Relaxed surfaces of CoNi2Ga3 (P-3m1)

Miller indices refer to the conventional cell with roughly a = 4.0 Å, c = 5.0 Å. A slab's termination, or an adsorbate's site, needn't be the most stable one. Unless it was free, the lattice is the bulk crystal's, which may come from another functional.

A (11-20) slab (8 Co, 24 Ga and 16 Ni atoms), relaxed in RPBE:
48
Lattice="7.1907 0 0 0 10.1846 0 0 0 20.2473" pbc="T T F"
Ga 3.595 2.546 6.808
Ga 3.595 7.638 6.808
Ga 5.972 0.857 6.854
Ga 1.218 4.236 6.854
Ga 5.972 5.949 6.854
Ga 1.218 9.328 6.854
Co 3.595 0 7.121
Ni 1.195 1.682 7.107
Ni 5.996 3.41 7.107
Co 3.595 5.092 7.121
Ni 1.195 6.775 7.107
Ni 5.996 8.502 7.107
Co 0 0 9.133
Ga 2.399 0.834 9.068
Ga 0 2.546 9.052
Ga 4.792 4.259 9.068
Co 0 5.092 9.133
Ga 2.399 5.926 9.068
Ga 0 7.638 9.052
Ga 4.792 9.351 9.068
Ni 4.79 1.702 9.151
Ni 2.401 3.391 9.151
Ni 4.79 6.794 9.151
Ni 2.401 8.483 9.151
Co 3.595 0 11.114
Ni 1.194 1.702 11.096
Ni 5.996 3.391 11.096
Co 3.595 5.092 11.114
Ni 1.194 6.794 11.096
Ni 5.996 8.483 11.096
Ga 5.994 0.834 11.179
Ga 3.595 2.546 11.195
Ga 1.197 4.259 11.179
Ga 5.994 5.926 11.179
Ga 3.595 7.638 11.195
Ga 1.197 9.351 11.179
Co 0 0 13.127
Ni 4.79 1.682 13.141
Ni 2.4 3.41 13.141
Co 0 5.092 13.127
Ni 4.79 6.775 13.141
Ni 2.4 8.502 13.141
Ga 2.377 0.857 13.393
Ga 0 2.546 13.44
Ga 4.814 4.236 13.393
Ga 2.377 5.949 13.393
Ga 0 7.638 13.44
Ga 4.814 9.328 13.393

A (11-20) slab with CO2H added as an adsorbate (1 C, 8 Co, 24 Ga, 1 H, 16 Ni and 2 O atoms, net moment 0.4 μB), relaxed in RPBE with the first 24 atoms held:
52
Lattice="7.1907 0 0 0 10.1846 0 0 0 20.2473" pbc="T T F"
Ga 5.972 0.857 5.604
Ga 3.595 2.546 5.558
Ga 1.218 4.236 5.604
Ga 5.972 5.949 5.604
Ga 3.595 7.638 5.558
Ga 1.218 9.328 5.604
Co 3.595 0 5.871
Ni 1.195 1.682 5.857
Ni 5.996 3.41 5.857
Co 3.595 5.092 5.871
Ni 1.195 6.775 5.857
Ni 5.996 8.502 5.857
Ga 2.399 0.834 7.818
Ga 0 2.546 7.802
Ga 4.792 4.259 7.818
Ga 2.399 5.926 7.818
Ga 0 7.638 7.802
Ga 4.792 9.351 7.818
Co 0 0 7.883
Ni 4.79 1.702 7.901
Ni 2.401 3.391 7.901
Co 0 5.092 7.883
Ni 4.79 6.794 7.901
Ni 2.401 8.483 7.901
Co 3.602 0.01 9.847
Ga 5.99 0.837 9.943
Ni 1.166 1.686 9.87
Ga 3.583 2.56 9.924
Ni 5.992 3.388 9.852
Ga 1.202 4.268 9.917
Co 3.593 5.106 9.859
Ga 5.997 5.912 9.915
Ni 1.198 6.815 9.861
Ga 3.619 7.637 9.901
Ni 6.048 8.486 9.908
Ga 1.202 9.366 9.965
Ni 2.465 8.46 11.83
Ni 4.757 1.741 11.867
Ni 2.41 3.436 11.883
Co 0.011 5.079 11.865
Ni 4.807 6.792 11.861
Co 0.051 0.082 12.029
Ga 4.811 9.359 12.05
Ga 2.408 0.881 12.117
Ga 0.007 2.586 12.182
Ga 4.817 4.269 12.157
Ga 2.397 5.946 12.153
Ga 0 7.537 12.299
C 0.041 9.729 13.849
O 0.077 8.503 14.207
O 0.008 0.451 14.86
H 0.02 10.126 15.701

A (11-20) slab with CO2H added as an adsorbate (1 C, 8 Co, 24 Ga, 1 H, 16 Ni and 2 O atoms, net moment 0.5 μB), relaxed in RPBE with the first 24 atoms held:
52
Lattice="7.1907 0 0 0 10.1846 0 0 0 20.2473" pbc="T T F"
Ga 5.972 0.857 5.604
Ga 3.595 2.546 5.558
Ga 1.218 4.236 5.604
Ga 5.972 5.949 5.604
Ga 3.595 7.638 5.558
Ga 1.218 9.328 5.604
Co 3.595 0 5.871
Ni 1.195 1.682 5.857
Ni 5.996 3.41 5.857
Co 3.595 5.092 5.871
Ni 1.195 6.775 5.857
Ni 5.996 8.502 5.857
Ga 2.399 0.834 7.818
Ga 0 2.546 7.802
Ga 4.792 4.259 7.818
Ga 2.399 5.926 7.818
Ga 0 7.638 7.802
Ga 4.792 9.351 7.818
Co 0 0 7.883
Ni 4.79 1.702 7.901
Ni 2.401 3.391 7.901
Co 0 5.092 7.883
Ni 4.79 6.794 7.901
Ni 2.401 8.483 7.901
Ni 6.005 3.414 9.84
Ni 1.16 6.762 9.84
Ga 5.998 0.83 9.911
Ni 1.189 1.706 9.861
Ga 3.584 2.508 9.932
Co 3.571 5.076 9.917
Ni 5.999 8.472 9.851
Ga 1.213 9.358 9.911
Co 3.611 10.157 9.855
Ga 1.163 4.256 9.963
Ga 5.948 5.939 9.957
Ga 3.604 7.608 9.968
Ni 4.791 1.596 11.884
Ni 2.36 3.35 11.883
Ni 2.438 8.524 11.879
Co 7.183 10.172 11.862
Ga 4.742 4.075 12.025
Co 7.02 5.192 12.042
Ni 4.665 6.685 12.022
Ga 2.285 5.909 12.102
Ga 0.082 7.71 12.066
Ga 4.826 9.299 12.137
Ga 2.367 0.833 12.157
Ga 7.155 2.52 12.172
C 6.412 5.618 13.802
O 5.368 6.297 14.012
H 0.651 4.698 14.624
O 7.063 5.207 14.923

A (11-20) slab with CO2H added as an adsorbate (1 C, 8 Co, 24 Ga, 1 H, 16 Ni and 2 O atoms, net moment 0.4 μB), relaxed in RPBE with the first 24 atoms held:
52
Lattice="7.1907 0 0 0 10.1846 0 0 0 20.2473" pbc="T T F"
Ga 5.972 0.857 5.604
Ga 3.595 2.546 5.558
Ga 1.218 4.236 5.604
Ga 5.972 5.949 5.604
Ga 3.595 7.638 5.558
Ga 1.218 9.328 5.604
Co 3.595 0 5.871
Ni 1.195 1.682 5.857
Ni 5.996 3.41 5.857
Co 3.595 5.092 5.871
Ni 1.195 6.775 5.857
Ni 5.996 8.502 5.857
Ga 2.399 0.834 7.818
Ga 0 2.546 7.802
Ga 4.792 4.259 7.818
Ga 2.399 5.926 7.818
Ga 0 7.638 7.802
Ga 4.792 9.351 7.818
Co 0 0 7.883
Ni 4.79 1.702 7.901
Ni 2.401 3.391 7.901
Co 0 5.092 7.883
Ni 4.79 6.794 7.901
Ni 2.401 8.483 7.901
Ni 5.98 3.378 9.837
Co 3.597 10.181 9.832
Ni 1.173 1.681 9.875
Ga 3.58 2.547 9.922
Ga 1.186 4.256 9.916
Co 3.577 5.089 9.86
Ga 5.989 5.911 9.915
Ni 1.195 6.8 9.85
Ga 3.608 7.626 9.907
Ni 6.023 8.476 9.89
Ga 6.004 0.813 9.979
Ga 1.181 9.354 9.979
Ni 2.44 8.435 11.841
Ni 4.754 1.732 11.865
Ni 2.377 3.4 11.881
Co 7.178 5.094 11.857
Ni 4.803 6.769 11.867
Ga 2.417 0.843 12.083
Ga 2.377 5.925 12.147
Ga 4.77 9.329 12.058
Co 0.009 10.159 12.054
Ga 7.162 2.587 12.151
Ga 4.799 4.252 12.162
Ga 0 7.561 12.41
O 0.042 10.162 14.09
O 0.065 7.908 14.461
C 0.076 9.129 14.826
H 0.117 9.312 15.918

A (11-20) slab with CO2H added as an adsorbate (1 C, 8 Co, 24 Ga, 1 H, 16 Ni and 2 O atoms, net moment 0.6 μB), relaxed in RPBE with the first 24 atoms held:
52
Lattice="7.1907 0 0 0 10.1846 0 0 0 20.2473" pbc="T T F"
Ga 5.972 0.857 5.604
Ga 3.595 2.546 5.558
Ga 1.218 4.236 5.604
Ga 5.972 5.949 5.604
Ga 3.595 7.638 5.558
Ga 1.218 9.328 5.604
Co 3.595 0 5.871
Ni 1.195 1.682 5.857
Ni 5.996 3.41 5.857
Co 3.595 5.092 5.871
Ni 1.195 6.775 5.857
Ni 5.996 8.502 5.857
Ga 2.399 0.834 7.818
Ga 0 2.546 7.802
Ga 4.792 4.259 7.818
Ga 2.399 5.926 7.818
Ga 0 7.638 7.802
Ga 4.792 9.351 7.818
Co 0 0 7.883
Ni 4.79 1.702 7.901
Ni 2.401 3.391 7.901
Co 0 5.092 7.883
Ni 4.79 6.794 7.901
Ni 2.401 8.483 7.901
Ni 1.17 1.676 9.842
Ni 5.985 3.373 9.848
Ni 1.182 6.789 9.848
Ga 1.198 4.261 9.905
Co 3.595 5.06 9.855
Ga 5.984 5.92 9.909
Ga 3.58 7.601 9.92
Ni 5.998 8.496 9.851
Co 3.59 10.18 9.887
Ga 5.971 0.833 9.986
Ga 3.612 2.509 9.984
Ga 1.164 9.351 9.972
Ni 2.391 3.411 11.868
Co 7.161 5.072 11.851
Ni 4.77 6.724 11.882
Ni 2.374 8.418 11.869
Ga 0.032 2.599 12.039
Ga 4.729 9.207 12.018
Co 7.1 10.18 12.04
Ga 2.326 0.807 12.083
Ni 4.74 1.596 12.075
Ga 4.791 4.234 12.111
Ga 2.352 5.909 12.16
Ga 7.168 7.572 12.164
O 6.891 0.151 14.057
O 5.025 1.481 14.1
C 5.97 0.816 14.629
H 5.999 0.813 15.736

A (11-20) slab with CO2H added as an adsorbate (1 C, 8 Co, 24 Ga, 1 H, 16 Ni and 2 O atoms, net moment 1.5 μB), relaxed in RPBE with the first 24 atoms held:
52
Lattice="7.1907 0 0 0 10.1846 0 0 0 20.2473" pbc="T T F"
Ga 5.972 0.857 5.604
Ga 3.595 2.546 5.558
Ga 1.218 4.236 5.604
Ga 5.972 5.949 5.604
Ga 3.595 7.638 5.558
Ga 1.218 9.328 5.604
Co 3.595 0 5.871
Ni 1.195 1.682 5.857
Ni 5.996 3.41 5.857
Co 3.595 5.092 5.871
Ni 1.195 6.775 5.857
Ni 5.996 8.502 5.857
Ga 2.399 0.834 7.818
Ga 0 2.546 7.802
Ga 4.792 4.259 7.818
Ga 2.399 5.926 7.818
Ga 0 7.638 7.802
Ga 4.792 9.351 7.818
Co 0 0 7.883
Ni 4.79 1.702 7.901
Ni 2.401 3.391 7.901
Co 0 5.092 7.883
Ni 4.79 6.794 7.901
Ni 2.401 8.483 7.901
Ni 1.206 1.698 9.84
Ni 5.992 3.395 9.83
Ni 1.179 6.788 9.811
Ga 6.001 0.846 9.914
Ga 3.593 2.538 9.928
Ga 1.197 4.245 9.904
Co 3.605 5.105 9.917
Ni 5.964 8.484 9.906
Ga 1.181 9.356 9.879
Co 3.613 10.156 9.905
Ga 5.971 5.941 9.967
Ga 3.607 7.616 9.985
Co 0.004 5.024 11.846
Ni 2.334 8.543 11.82
Co 7.185 10.166 11.847
Ni 4.79 1.668 11.868
Ni 2.399 3.391 11.879
Ga 2.362 0.861 12.13
Ga 4.82 4.167 12.1
Ga 2.31 5.921 12.076
Ni 4.742 6.736 12.065
Ga 0.034 7.606 12.099
Ga 0 2.509 12.201
Ga 4.814 9.383 12.288
O 4.694 6.811 14.11
O 4.616 9.082 14.336
C 4.619 7.884 14.776
H 4.549 7.777 15.876
